Relaxed surfaces of Ti29S30 (Cm)

Miller indices refer to the conventional cell with roughly a = 8.5 Å, b = 3.2 Å, c = 62.5 Å, beta = 90.8°. A slab's termination, or an adsorbate's site, needn't be the most stable one. Unless it was free, the lattice is the bulk crystal's, which may come from another functional.

A (311) slab (150 S and 145 Ti atoms), relaxed in PBEsol with the first 111 atoms held:
295
Lattice="6.4256 0 0 1.9358 62.509 0 0 0 25.2607" pbc="T T F"
S 4.019 3.417 10.687
Ti 3.96 5.766 10.72
S 5.442 22.228 10.673
S 6.916 41.127 10.721
Ti 6.424 0.023 10.841
Ti 5.425 24.674 10.758
Ti 6.899 43.574 10.806
S 1.949 60.03 10.751
Ti 6.379 3.537 10.94
S 1.44 20.118 10.903
Ti 1.423 22.564 10.988
S 2.914 39.017 10.952
Ti 2.897 41.463 11.037
S 4.382 57.919 10.993
S 3.863 18.008 11.133
Ti 4.362 60.373 11.075
Ti 3.846 20.454 11.219
S 5.337 36.907 11.182
S 6.81 55.808 11.228
Ti 5.32 39.353 11.267
Ti 6.791 58.256 11.311
S 6.286 15.898 11.364
Ti 6.269 18.344 11.449
S 1.335 34.797 11.412
Ti 1.318 37.243 11.498
S 2.809 53.698 11.46
Ti 2.791 56.145 11.545
S 2.284 13.788 11.594
S 3.759 32.687 11.643
Ti 2.266 16.234 11.679
Ti 3.741 35.133 11.728
S 5.233 51.587 11.691
S 4.707 11.678 11.825
Ti 5.215 54.034 11.776
Ti 4.689 14.124 11.909
S 6.182 30.577 11.873
S 7.656 49.477 11.922
Ti 6.165 33.023 11.959
Ti 7.639 51.924 12.007
S 0.707 9.567 12.058
Ti 0.687 12.013 12.139
S 2.18 28.467 12.104
Ti 2.162 30.913 12.189
S 3.654 47.367 12.152
Ti 3.637 49.813 12.237
S 3.135 7.456 12.293
S 4.603 26.357 12.334
S 5.58 1.634 12.389
Ti 3.112 9.902 12.371
Ti 4.586 28.803 12.419
S 6.077 45.257 12.382
S 5.568 5.348 12.535
Ti 6.06 47.703 12.468
Ti 5.535 7.788 12.601
S 7.026 24.247 12.565
Ti 7.009 26.693 12.65
S 2.075 43.147 12.613
S 3.507 62.025 12.612
Ti 2.058 45.593 12.698
S 1.6 3.326 12.809
Ti 1.542 5.675 12.842
S 3.024 22.137 12.795
S 4.498 41.037 12.843
Ti 3.007 24.583 12.88
Ti 4.481 43.483 12.928
S 5.956 59.94 12.873
S 5.447 20.027 13.025
Ti 5.941 62.442 12.963
Ti 3.96 3.446 13.062
Ti 5.43 22.473 13.11
S 6.921 38.926 13.074
S 1.964 57.829 13.115
Ti 6.904 41.373 13.159
Ti 1.944 60.282 13.197
S 1.444 17.917 13.255
Ti 1.427 20.363 13.341
S 2.919 36.816 13.304
Ti 2.902 39.262 13.389
S 4.392 55.717 13.35
Ti 4.372 58.165 13.433
S 3.868 15.807 13.486
S 5.342 34.706 13.534
Ti 3.85 18.253 13.571
Ti 5.325 37.152 13.62
S 6.816 53.607 13.582
S 6.291 13.697 13.716
Ti 6.798 56.054 13.667
Ti 6.273 16.143 13.801
S 1.34 32.596 13.765
S 2.814 51.496 13.813
S 2.289 11.587 13.947
Ti 1.323 35.042 13.85
Ti 2.797 53.943 13.898
Ti 2.271 14.033 14.031
S 3.763 30.486 13.995
S 5.238 49.386 14.044
Ti 3.746 32.932 14.08
Ti 5.221 51.833 14.129
S 4.714 9.476 14.18
S 6.187 28.376 14.226
Ti 4.694 11.922 14.261
Ti 6.17 30.822 14.311
S 7.661 47.276 14.274
S 0.717 7.365 14.415
Ti 7.644 49.722 14.359
S 3.162 1.543 14.511
Ti 0.693 9.811 14.493
S 2.184 26.266 14.456
Ti 2.167 28.712 14.541
S 3.659 45.166 14.504
Ti 3.642 47.612 14.59
S 0.632 13.842 7.268
S 2.105 32.74 7.316
S 3.577 51.644 7.364
S 3.041 1.787 7.45
S 3.095 11.811 7.528
S 4.567 30.709 7.576
S 6.041 49.609 7.625
S 5.54 9.733 7.761
Ti 2.99 14.168 7.84
Ti 6.734 16.094 7.807
S 7.009 28.631 7.809
Ti 4.463 33.065 7.889
Ti 1.784 34.992 7.856
S 2.058 47.532 7.857
Ti 5.935 51.966 7.938
Ti 3.257 53.897 7.906
S 1.557 7.63 7.99
Ti 5.428 12.126 8.025
S 3.021 26.522 8.041
Ti 6.901 31.025 8.074
S 4.495 45.422 8.089
Ti 1.949 49.926 8.122
S 4.016 5.534 8.25
Ti 1.461 10.016 8.25
S 5.454 24.432 8.283
Ti 2.931 28.91 8.299
S 6.928 43.332 8.332
Ti 4.405 47.81 8.347
S 6.488 3.552 8.41
S 8.276 62.173 8.377
Ti 3.904 7.917 8.471
S 1.454 22.338 8.509
Ti 5.366 26.823 8.527
S 2.928 41.238 8.558
Ti 6.84 45.723 8.576
S 4.387 60.191 8.589
Ti 6.35 5.851 8.702
S 3.881 20.243 8.734
Ti 2.2 0.125 8.818
Ti 1.373 24.724 8.76
S 5.355 39.142 8.783
Ti 2.847 43.624 8.808
S 6.823 58.059 8.821
Ti 2.361 3.406 8.915
S 6.29 18.182 8.906
Ti 3.802 22.629 8.982
S 1.339 37.081 8.954
Ti 5.276 41.529 9.03
S 2.811 55.989 9
Ti 6.76 60.461 9.077
S 2.285 16.032 9.197
Ti 6.23 20.558 9.199
S 3.76 34.931 9.246
Ti 1.279 39.457 9.247
S 5.234 53.835 9.292
Ti 2.747 58.375 9.281
Ti 2.237 18.443 9.395
Ti 3.711 37.342 9.444
S 4.672 13.866 9.495
S 6.146 32.766 9.544
Ti 5.185 56.245 9.489
Ti 4.704 16.28 9.584
Ti 6.18 35.179 9.633
S 7.619 51.667 9.592
S 0.672 11.732 9.717
Ti 7.653 54.081 9.681
Ti 0.673 14.195 9.766
S 2.145 30.63 9.766
Ti 2.147 33.094 9.815
S 3.618 49.531 9.814
S 3.109 9.634 9.949
Ti 3.621 51.995 9.862
Ti 3.092 12.098 9.993
S 4.579 28.538 9.999
Ti 4.565 30.998 10.041
S 6.053 47.438 10.047
Ti 6.039 49.898 10.09
S 5.54 7.54 10.194
Ti 5.522 9.985 10.224
S 7.007 26.432 10.234
Ti 6.995 28.882 10.273
S 2.056 45.332 10.282
Ti 2.044 47.782 10.321
S 1.568 1.721 10.382
S 1.547 5.415 10.43
Ti 1.532 7.869 10.456
S 3.008 24.324 10.467
Ti 3.002 26.777 10.503
S 4.482 43.224 10.516
S 5.888 62.158 10.505
Ti 4.476 45.677 10.551
S 3.182 5.209 14.639
S 4.608 24.155 14.659
S 6.083 43.055 14.707
S 7.539 61.937 14.721
Ti 3.136 7.687 14.781
Ti 4.594 26.611 14.822
S 5.672 3.211 14.871
S 7.032 22.046 14.887
S 2.081 40.946 14.936
Ti 6.069 45.511 14.871
Ti 5.593 5.588 15.013
S 3.547 59.851 14.97
S 3.031 19.945 15.096
Ti 7.016 24.505 15.056
S 4.505 38.845 15.144
Ti 2.064 43.405 15.104
Ti 1.584 3.338 15.174
S 5.976 57.737 15.186
Ti 3.559 62.33 15.16
S 5.466 17.838 15.331
Ti 3.013 22.4 15.284
Ti 4.487 41.3 15.332
S 6.941 36.737 15.38
S 1.988 55.634 15.429
Ti 5.969 60.191 15.356
Ti 5.439 20.285 15.506
S 1.437 15.704 15.62
Ti 6.913 39.184 15.555
Ti 1.956 58.076 15.601
Ti 1.449 18.184 15.703
S 2.911 34.603 15.67
S 4.384 53.499 15.716
Ti 2.924 37.083 15.752
Ti 4.399 55.978 15.798
S 3.807 13.573 15.884
S 5.279 32.472 15.935
Ti 3.886 16.066 15.955
Ti 5.361 34.965 16.005
S 6.754 51.369 15.983
Ti 6.217 14.02 16.109
Ti 6.835 53.856 16.051
S 6.29 11.538 16.207
Ti 1.266 32.917 16.159
Ti 2.742 51.816 16.209
Ti 2.27 11.795 16.253
S 1.326 30.432 16.259
Ti 3.734 30.699 16.301
S 2.8 49.331 16.307
Ti 5.207 49.598 16.35
S 2.323 9.398 16.456
Ti 4.735 9.717 16.473
S 3.761 28.297 16.503
Ti 6.175 28.619 16.524
S 5.235 47.197 16.551
Ti 7.649 47.518 16.572
S 4.771 7.303 16.718
Ti 0.75 7.605 16.698
S 6.184 26.197 16.759
Ti 2.17 26.502 16.754
S 7.659 45.096 16.807
Ti 3.644 45.402 16.802
S 0.862 5.165 16.91
S 0.752 1.487 17.009
Ti 3.293 5.444 16.96
S 2.178 24.082 16.987
Ti 4.59 24.396 16.964
S 3.653 42.982 17.035
Ti 6.064 43.296 17.012
S 5.142 61.817 16.994
Ti 7.654 62.119 17.015
Ti 5.732 3.4 17.129
S 4.61 21.976 17.217
Ti 7.02 22.275 17.195
Ti 2.069 41.175 17.243
S 6.084 40.876 17.265
S 7.526 59.729 17.306
Ti 3.509 60.113 17.275
S 7.015 19.832 17.418
Ti 3.009 20.18 17.391
Ti 4.483 39.079 17.44
S 2.064 38.732 17.467
S 3.54 57.638 17.506
Ti 5.967 57.931 17.49
S 3.076 17.818 17.58
Ti 5.423 18.002 17.625
S 4.551 36.717 17.629
S 5.525 15.637 17.75
Ti 6.898 36.901 17.673
S 6.019 55.582 17.671
Ti 1.941 55.804 17.725
S 7 34.536 17.799
S 2.052 53.436 17.847
S 3.912 3.808 18.433

A (10-1) slab (90 S and 87 Ti atoms), relaxed in PBEsol with the first 59 atoms held:
177
Lattice="3.2187 0 0 0 62.9307 0 0 0 26.051" pbc="T T F"
Ti 1.609 47.936 11.62
Ti 0 52.171 11.582
Ti 1.609 56.409 11.558
Ti 0 35.235 11.74
Ti 1.609 39.469 11.7
Ti 0 43.703 11.66
Ti 0 26.768 11.818
Ti 1.609 31.002 11.779
Ti 1.609 14.067 11.937
Ti 0 18.301 11.897
Ti 1.609 22.535 11.858
S 1.609 50.362 11.948
S 0 54.595 11.919
S 1.609 58.729 11.935
Ti 0 1.359 12.04
Ti 1.609 5.598 12.013
Ti 0 9.833 11.976
S 1.609 41.895 12.027
S 0 46.128 11.987
S 0 29.194 12.146
S 1.609 33.428 12.106
S 0 37.661 12.067
S 0 20.727 12.224
S 1.609 24.96 12.185
S 1.609 8.025 12.342
S 0 12.259 12.303
S 1.609 16.493 12.264
S 0 3.791 12.372
S 1.609 62.521 12.361
Ti 0 58.384 13.649
Ti 1.609 45.558 13.744
Ti 0 49.793 13.704
Ti 1.609 54.031 13.667
Ti 1.609 37.091 13.824
Ti 0 41.325 13.784
Ti 0 24.39 13.942
Ti 1.609 28.624 13.903
Ti 0 32.858 13.863
Ti 0 15.923 14.021
Ti 1.609 20.157 13.981
S 0 52.217 14.035
S 1.609 56.446 14.018
Ti 1.609 3.22 14.133
Ti 0 7.455 14.099
Ti 1.609 11.689 14.06
S 0 43.75 14.111
S 1.609 47.984 14.071
Ti 0 61.864 14.15
S 1.609 31.05 14.23
S 0 35.283 14.19
S 1.609 39.517 14.151
S 0 18.349 14.348
S 1.609 22.582 14.308
S 0 26.816 14.269
S 0 9.881 14.427
S 1.609 14.115 14.387
S 0 1.415 14.481
S 1.609 5.647 14.463
S 1.609 60.133 14.493
S 0 59.131 7.433
Ti 1.609 52.652 7.537
Ti 0 56.872 7.519
Ti 1.609 44.227 7.615
S 1.609 46.635 7.613
Ti 0 48.447 7.575
S 0 50.849 7.575
S 1.609 55.047 7.558
Ti 0 31.54 7.736
S 0 33.953 7.732
Ti 1.609 35.772 7.696
S 1.609 38.183 7.692
Ti 0 40.001 7.656
S 0 42.411 7.653
Ti 0 23.077 7.815
S 0 25.49 7.81
Ti 1.609 27.309 7.775
S 1.609 29.721 7.771
Ti 1.609 10.395 7.934
S 1.609 12.803 7.93
Ti 0 14.619 7.894
S 0 17.029 7.89
Ti 1.609 18.847 7.854
S 1.609 21.259 7.85
Ti 1.609 1.974 8.027
S 1.609 4.375 8.009
Ti 0 6.175 7.974
S 0 8.582 7.971
S 0 0.258 8.054
Ti 1.609 58.915 9.3
Ti 0 54.538 9.417
Ti 1.609 41.852 9.53
Ti 0 46.08 9.491
Ti 1.609 50.307 9.452
Ti 0 29.156 9.648
Ti 1.609 33.389 9.608
Ti 0 37.621 9.569
Ti 0 20.691 9.727
Ti 1.609 24.924 9.687
Ti 1.609 8.001 9.846
Ti 0 12.229 9.806
Ti 1.609 16.46 9.766
S 0 56.966 9.831
Ti 0 3.776 9.885
S 1.609 44.269 9.934
S 0 48.497 9.894
S 1.609 52.723 9.857
Ti 1.609 62.434 9.868
S 1.609 35.807 10.014
S 0 40.039 9.974
S 0 60.668 10.037
S 0 23.109 10.132
S 1.609 27.342 10.093
S 0 31.575 10.054
S 0 14.645 10.212
S 1.609 18.877 10.172
S 1.609 1.964 10.33
S 0 6.191 10.292
S 1.609 10.416 10.253
Ti 1.609 51.673 15.829
Ti 0 55.916 15.82
Ti 0 38.959 15.941
Ti 1.609 43.194 15.902
Ti 0 47.431 15.863
Ti 0 30.49 16.02
Ti 1.609 34.724 15.981
Ti 1.609 17.788 16.138
Ti 0 22.022 16.098
Ti 1.609 26.256 16.059
S 0 49.839 16.142
S 1.609 54.088 16.111
Ti 1.609 9.316 16.217
Ti 0 13.553 16.177
S 0 41.364 16.22
S 1.609 45.6 16.18
S 0 58.248 16.183
Ti 1.609 0.822 16.289
Ti 0 5.079 16.253
S 1.609 28.661 16.338
S 0 32.895 16.299
S 1.609 37.129 16.26
S 1.609 20.192 16.417
S 0 24.427 16.378
S 0 7.485 16.535
S 1.609 11.722 16.496
S 0 15.958 16.456
S 1.609 3.242 16.574
S 0 61.934 16.559
Ti 0 44.976 17.846
Ti 1.609 49.217 17.81
Ti 0 53.463 17.776
Ti 0 36.504 17.925
Ti 1.609 40.739 17.886
Ti 1.609 57.814 17.868
Ti 1.609 23.801 18.043
Ti 0 28.035 18.004
Ti 1.609 32.269 17.964
Ti 1.609 15.331 18.122
Ti 0 19.566 18.082
Ti 0 2.608 18.241
Ti 1.609 6.854 18.2
Ti 0 11.094 18.161
S 0 47.497 18.332
S 1.609 51.739 18.299
S 0 55.982 18.295
Ti 1.609 61.335 18.258
S 0 39.021 18.411
S 1.609 43.257 18.371
S 1.609 26.317 18.53
S 0 30.551 18.49
S 1.609 34.786 18.451
S 0 13.613 18.647
S 1.609 17.849 18.608
S 0 22.083 18.569
S 1.609 0.872 18.75
S 0 5.134 18.723
S 1.609 9.376 18.687
S 0 59.627 18.936

A (310) slab (150 S and 145 Ti atoms), relaxed in PBEsol with the first 110 atoms held:
295
Lattice="6.4256 0 0 -0.4826 62.4543 0 0 0 25.0496" pbc="T T F"
S 4.707 11.704 10.692
Ti 4.689 14.152 10.693
S 4.603 26.392 10.702
Ti 4.586 28.84 10.704
S 4.498 41.081 10.712
Ti 4.481 43.529 10.714
S 4.392 55.77 10.72
Ti 4.372 58.22 10.72
S 0.707 9.603 10.996
Ti 0.687 12.05 10.995
S 0.601 24.291 11.004
Ti 0.583 26.739 11.006
S 0.496 38.98 11.014
Ti 0.479 41.427 11.016
S 0.391 53.669 11.024
Ti 0.373 56.118 11.025
S 3.135 7.501 11.304
Ti 3.112 9.948 11.298
S 3.024 22.19 11.306
Ti 3.007 24.638 11.308
S 2.919 36.879 11.316
Ti 2.902 39.326 11.318
S 2.814 51.568 11.326
Ti 2.797 54.016 11.328
S 5.58 1.685 11.598
S 5.568 5.403 11.617
Ti 5.535 7.843 11.6
S 5.447 20.089 11.608
Ti 5.43 22.537 11.61
S 5.342 34.778 11.618
Ti 5.325 37.225 11.62
S 5.238 49.467 11.628
Ti 5.221 51.915 11.631
Ti 1.542 5.74 11.913
S 1.444 17.988 11.91
Ti 1.427 20.436 11.912
S 1.34 32.677 11.92
Ti 1.323 35.124 11.922
S 1.235 47.365 11.93
Ti 1.218 49.813 11.933
S 1.089 62.03 11.892
S 1.6 3.391 11.959
Ti 4.005 0.005 12.229
Ti 3.96 3.52 12.208
S 3.868 15.888 12.212
Ti 3.85 18.335 12.214
S 3.763 30.576 12.222
Ti 3.746 33.023 12.224
S 3.659 45.264 12.232
Ti 3.642 47.712 12.234
S 3.538 59.955 12.224
S 6.291 13.787 12.513
Ti 6.273 16.234 12.515
S 6.187 28.475 12.524
Ti 6.17 30.922 12.526
S 6.082 43.163 12.534
Ti 6.065 45.611 12.536
S 5.971 57.854 12.537
Ti 5.951 60.308 12.536
S 2.289 11.685 12.816
Ti 2.271 14.133 12.817
S 2.184 26.374 12.826
Ti 2.167 28.821 12.828
S 2.08 41.062 12.836
Ti 2.062 43.51 12.838
S 1.973 55.751 12.844
Ti 1.954 58.201 12.844
S 4.714 9.584 13.12
Ti 4.694 12.032 13.119
S 4.608 24.273 13.128
Ti 4.591 26.72 13.13
S 4.503 38.961 13.138
Ti 4.486 41.409 13.14
S 4.398 53.65 13.148
Ti 4.38 56.099 13.149
S 0.717 7.483 13.427
Ti 0.693 9.93 13.422
S 0.605 22.172 13.43
Ti 0.588 24.619 13.432
S 0.501 36.86 13.44
Ti 0.483 39.308 13.442
S 0.396 51.549 13.45
Ti 0.379 53.997 13.452
S 3.162 1.667 13.722
S 3.15 5.384 13.741
Ti 3.116 7.825 13.724
S 3.028 20.071 13.732
Ti 3.011 22.518 13.734
S 2.924 34.759 13.742
Ti 2.907 37.207 13.744
S 2.819 49.448 13.752
Ti 2.802 51.896 13.754
Ti 5.549 5.721 14.037
S 5.452 17.97 14.034
Ti 5.435 20.417 14.036
S 5.347 32.658 14.044
Ti 5.33 35.106 14.046
S 5.096 62.012 14.016
S 5.608 3.372 14.083
S 5.243 47.347 14.054
Ti 5.226 49.795 14.056
Ti 1.542 3.501 14.332
S 1.449 15.869 14.335
Ti 1.432 18.316 14.337
S 1.345 30.557 14.346
Ti 1.328 33.005 14.348
S 1.119 59.937 14.348
S 1.24 45.246 14.356
Ti 1.223 47.693 14.358
Ti 1.104 62.44 14.352
S 3.015 1.621 6.633
S 3.901 5.335 7.276
S 3.797 20.001 7.281
S 3.693 34.689 7.292
S 3.586 49.381 7.302
S 0.057 3.466 7.49
S 6.259 17.983 7.61
S 6.154 32.671 7.62
S 6.049 47.36 7.631
S 5.813 61.998 7.627
Ti 3.605 7.596 7.711
Ti 3.472 22.27 7.746
Ti 6.27 5.735 7.807
Ti 6.155 20.349 7.842
Ti 3.367 36.958 7.756
Ti 3.261 51.651 7.768
S 2.277 15.917 7.915
S 2.172 30.605 7.926
Ti 6.051 35.037 7.852
S 2.067 45.294 7.936
Ti 5.945 49.726 7.863
S 1.939 60.028 7.935
Ti 2.347 3.298 8.035
Ti 2.154 0.024 8.062
Ti 2.167 18.315 8.096
Ti 2.062 33.003 8.107
Ti 1.957 47.692 8.117
S 4.711 13.831 8.227
S 4.607 28.52 8.238
S 4.502 43.209 8.248
S 4.385 57.92 8.247
Ti 4.623 16.219 8.395
Ti 4.519 30.907 8.406
Ti 4.414 45.596 8.416
Ti 4.304 60.323 8.425
S 0.722 11.754 8.518
S 0.615 26.442 8.531
S 0.51 41.13 8.541
S 0.399 55.835 8.549
Ti 0.636 14.144 8.693
Ti 0.53 28.832 8.705
Ti 0.426 43.521 8.715
Ti 0.305 58.232 8.717
S 3.135 9.704 8.769
S 3.026 24.393 8.772
S 2.921 39.082 8.782
S 2.814 53.777 8.789
Ti 3.063 12.091 8.987
Ti 2.958 26.777 8.996
Ti 2.853 41.466 9.006
Ti 2.745 56.162 9.014
S 5.563 7.584 9.148
S 5.448 22.253 9.137
S 5.343 36.941 9.147
Ti 5.507 9.987 9.238
S 5.238 51.633 9.157
Ti 5.398 24.667 9.253
Ti 5.293 39.356 9.263
Ti 5.187 54.048 9.271
S 1.535 5.402 9.495
Ti 1.559 7.821 9.501
S 1.41 20.101 9.508
Ti 1.443 22.514 9.515
S 1.306 34.789 9.518
Ti 1.338 37.202 9.525
S 1.201 49.478 9.528
Ti 1.233 51.891 9.535
S 1.518 1.68 9.56
S 4.015 3.361 9.801
Ti 3.977 5.746 9.767
S 3.834 17.979 9.804
Ti 3.837 20.438 9.767
S 3.73 32.667 9.814
Ti 3.733 35.126 9.778
S 3.625 47.356 9.824
Ti 3.628 49.816 9.788
S 3.425 62.096 9.765
Ti -0.026 3.54 10.019
Ti 6.339 0.005 10.055
S 6.267 15.895 10.11
Ti 6.255 18.352 10.065
S 6.163 30.583 10.121
Ti 6.151 33.04 10.076
S 6.058 45.272 10.131
Ti 6.046 47.73 10.086
S 5.923 59.979 10.134
S 2.265 13.803 10.419
Ti 2.259 16.25 10.37
S 2.16 28.491 10.43
Ti 2.156 30.937 10.38
S 2.056 43.179 10.439
Ti 2.051 45.626 10.39
S 1.939 57.88 10.442
Ti 1.919 60.326 10.4
S 3.875 13.77 14.607
S 3.77 28.455 14.62
S 3.665 43.143 14.629
S 3.553 57.825 14.633
Ti 3.854 16.237 14.697
Ti 3.75 30.923 14.708
Ti 3.645 45.611 14.718
Ti 3.535 60.287 14.697
S 6.302 11.679 14.883
S 6.194 26.362 14.898
S 6.089 41.05 14.908
S 5.981 55.737 14.92
Ti 6.28 14.134 14.991
Ti 6.175 28.819 15.004
Ti 6.071 43.507 15.014
Ti 5.954 58.192 15.021
S 2.32 9.584 15.193
S 2.204 24.265 15.206
S 2.099 38.953 15.216
S 1.993 53.639 15.226
Ti 2.282 12.034 15.283
Ti 2.176 26.717 15.298
Ti 2.072 41.406 15.308
Ti 1.966 56.091 15.319
S 4.744 7.471 15.553
Ti 4.724 9.948 15.554
S 4.6 22.143 15.566
Ti 4.612 24.623 15.565
S 4.495 36.831 15.577
Ti 4.508 39.312 15.575
S 4.39 51.518 15.587
Ti 4.4 53.995 15.585
S 0.774 5.341 15.88
Ti 0.754 7.836 15.884
S 0.542 20.024 15.903
Ti 0.624 22.516 15.89
S 0.437 34.711 15.914
Ti 0.519 37.203 15.9
S 0.332 49.399 15.924
Ti 0.414 51.891 15.912
Ti 3.171 5.787 16.147
Ti 2.954 20.479 16.114
Ti 2.849 35.166 16.125
Ti 2.745 49.852 16.134
S 0.71 1.694 16.212
S 2.689 61.993 16.24
Ti 5.698 3.604 16.311
S 3.008 18.006 16.313
Ti 5.423 18.266 16.333
S 2.903 32.691 16.325
Ti 5.32 32.951 16.344
S 2.799 47.379 16.334
Ti 5.196 62.28 16.296
Ti 5.215 47.639 16.354
S 5.449 15.869 16.633
Ti 1.434 16.196 16.624
S 5.343 30.551 16.645
Ti 1.33 30.879 16.636
Ti 1.225 45.567 16.646
Ti 1.065 60.305 16.626
S 5.239 45.239 16.655
S 5.082 59.9 16.654
S 1.454 13.786 16.942
Ti 3.859 14.084 16.906
Ti 3.755 28.762 16.919
Ti 3.65 43.45 16.929
Ti 3.555 58.095 16.939
S 1.347 28.464 16.956
S 1.242 43.152 16.965
S 1.132 57.856 16.955
S 3.622 3.776 17.191
S 3.864 11.657 17.21
Ti 6.279 12.002 17.169
S 3.753 26.329 17.224
Ti 6.171 26.676 17.184
S 3.648 41.017 17.234
Ti 6.067 41.364 17.194
S 3.54 55.683 17.25
Ti 5.955 56.057 17.207
S 6.347 9.649 17.441
Ti 2.267 9.852 17.478
S -0.186 24.321 17.454
Ti 2.161 24.508 17.492
S -0.291 39.009 17.464
Ti 2.056 39.196 17.502
S -0.396 53.699 17.479
Ti 1.95 53.872 17.514
S 2.393 7.509 17.665
S 2.263 22.15 17.699
S 2.158 36.837 17.709
S 2.053 51.518 17.722

A (10-1) slab (90 S and 87 Ti atoms), relaxed in PBEsol with the first 59 atoms held:
177
Lattice="3.2187 0 0 0 62.9307 0 0 0 26.0459" pbc="T T F"
Ti 1.609 49.27 11.612
Ti 0 53.509 11.575
Ti 1.609 57.862 11.558
Ti 0 36.569 11.732
Ti 1.609 40.803 11.692
Ti 0 45.036 11.652
Ti 0 28.102 11.811
Ti 1.609 32.335 11.772
Ti 1.609 15.401 11.929
Ti 0 19.635 11.889
Ti 1.609 23.868 11.85
S 1.609 51.695 11.944
S 0 55.924 11.926
Ti 0 2.698 12.041
Ti 1.609 6.933 12.007
Ti 0 11.167 11.969
S 1.609 43.228 12.019
S 0 47.462 11.979
S 0 30.528 12.138
S 1.609 34.761 12.099
S 0 38.995 12.059
Ti 1.609 61.342 12.058
S 0 22.06 12.217
S 1.609 26.294 12.177
S 1.609 9.359 12.335
S 0 13.593 12.296
S 1.609 17.827 12.256
S 1.609 0.893 12.389
S 0 5.125 12.372
S 0 59.611 12.402
Ti 1.609 46.892 13.736
Ti 0 51.127 13.698
Ti 1.609 55.365 13.674
Ti 1.609 38.425 13.816
Ti 0 42.658 13.776
Ti 0 25.724 13.934
Ti 1.609 29.958 13.895
Ti 0 34.191 13.856
Ti 0 17.257 14.013
Ti 1.609 21.49 13.974
S 0 53.551 14.035
Ti 1.609 4.554 14.13
Ti 0 8.789 14.092
Ti 1.609 13.023 14.053
S 1.609 40.851 14.143
S 0 45.084 14.103
S 1.609 49.318 14.065
S 1.609 57.684 14.051
Ti 0 0.315 14.156
S 1.609 32.383 14.222
S 0 36.617 14.183
S 0 19.682 14.34
S 1.609 23.916 14.301
S 0 28.15 14.262
S 0 11.215 14.419
S 1.609 15.449 14.38
S 0 2.747 14.488
S 1.609 6.981 14.458
S 1.609 61.476 14.477
S 1.609 60.2 7.364
Ti 1.609 54.063 7.522
S 1.609 56.48 7.531
Ti 0 58.429 7.54
Ti 0 41.345 7.65
S 0 43.76 7.644
Ti 1.609 45.582 7.61
S 1.609 47.997 7.604
Ti 0 49.82 7.571
S 0 52.235 7.564
Ti 0 32.874 7.728
S 0 35.289 7.723
Ti 1.609 37.109 7.689
S 1.609 39.524 7.684
Ti 1.609 20.17 7.846
S 1.609 22.584 7.842
Ti 0 24.405 7.807
S 0 26.819 7.802
Ti 1.609 28.64 7.768
S 1.609 31.054 7.763
Ti 1.609 11.696 7.924
S 1.609 14.112 7.92
Ti 0 15.934 7.885
S 0 18.349 7.881
S 0 1.34 7.992
Ti 1.609 3.196 7.995
S 1.609 5.622 7.982
Ti 0 7.453 7.961
S 0 9.872 7.958
Ti 0 61.806 7.972
Ti 1.609 51.671 9.441
Ti 0 55.93 9.401
Ti 1.609 43.193 9.521
Ti 0 47.429 9.481
Ti 0 30.49 9.64
Ti 1.609 34.724 9.601
Ti 0 38.959 9.561
Ti 0 22.022 9.719
Ti 1.609 26.256 9.68
Ti 1.609 9.314 9.835
Ti 0 13.552 9.797
Ti 1.609 17.787 9.758
S 1.609 54.101 9.845
S 0 58.286 9.812
Ti 1.609 0.829 9.895
Ti 0 5.072 9.865
S 1.609 45.613 9.927
S 0 49.851 9.888
S 0 32.909 10.046
S 1.609 37.143 10.007
S 0 41.378 9.967
S 0 24.441 10.125
S 1.609 28.675 10.086
S 1.609 11.735 10.242
S 0 15.972 10.203
S 1.609 20.207 10.164
S 1.609 3.254 10.309
S 0 7.496 10.278
S 0 61.96 10.279
Ti 0 48.747 15.849
Ti 1.609 52.965 15.799
Ti 0 40.288 15.932
Ti 1.609 44.52 15.892
Ti 0 57.319 15.884
Ti 0 31.823 16.012
Ti 1.609 36.056 15.973
Ti 1.609 19.124 16.13
Ti 0 23.357 16.091
Ti 1.609 27.59 16.052
S 0 51.149 16.127
S 1.609 55.384 16.072
Ti 0 6.44 16.246
Ti 1.609 10.664 16.209
Ti 0 14.893 16.17
S 0 42.692 16.211
S 1.609 46.921 16.173
Ti 1.609 2.218 16.276
S 1.609 29.994 16.331
S 0 34.227 16.291
S 1.609 38.46 16.252
S 0 17.296 16.449
S 1.609 21.528 16.409
S 0 25.761 16.37
Ti 0 60.818 16.383
S 0 0.392 16.541
S 0 8.839 16.526
S 1.609 13.066 16.488
S 1.609 4.618 16.559
S 1.609 59.047 16.804
Ti 0 54.712 17.745
Ti 0 46.293 17.837
Ti 1.609 50.514 17.788
Ti 0 37.834 17.917
Ti 1.609 42.065 17.877
Ti 1.609 25.136 18.035
Ti 0 29.368 17.996
Ti 1.609 33.601 17.957
Ti 1.609 16.672 18.114
Ti 0 20.903 18.075
Ti 0 4.022 18.23
Ti 1.609 8.223 18.193
Ti 0 12.444 18.154
S 0 48.804 18.324
S 1.609 52.985 18.314
Ti 1.609 62.799 18.251
S 1.609 36.117 18.443
S 0 40.349 18.403
S 1.609 44.578 18.363
S 1.609 27.652 18.522
S 0 31.884 18.483
S 0 56.814 18.451
S 0 14.956 18.641
S 1.609 19.187 18.601
S 0 23.419 18.561
S 0 6.51 18.721
S 1.609 10.729 18.681
S 1.609 2.314 18.752
S 0 61.202 18.807
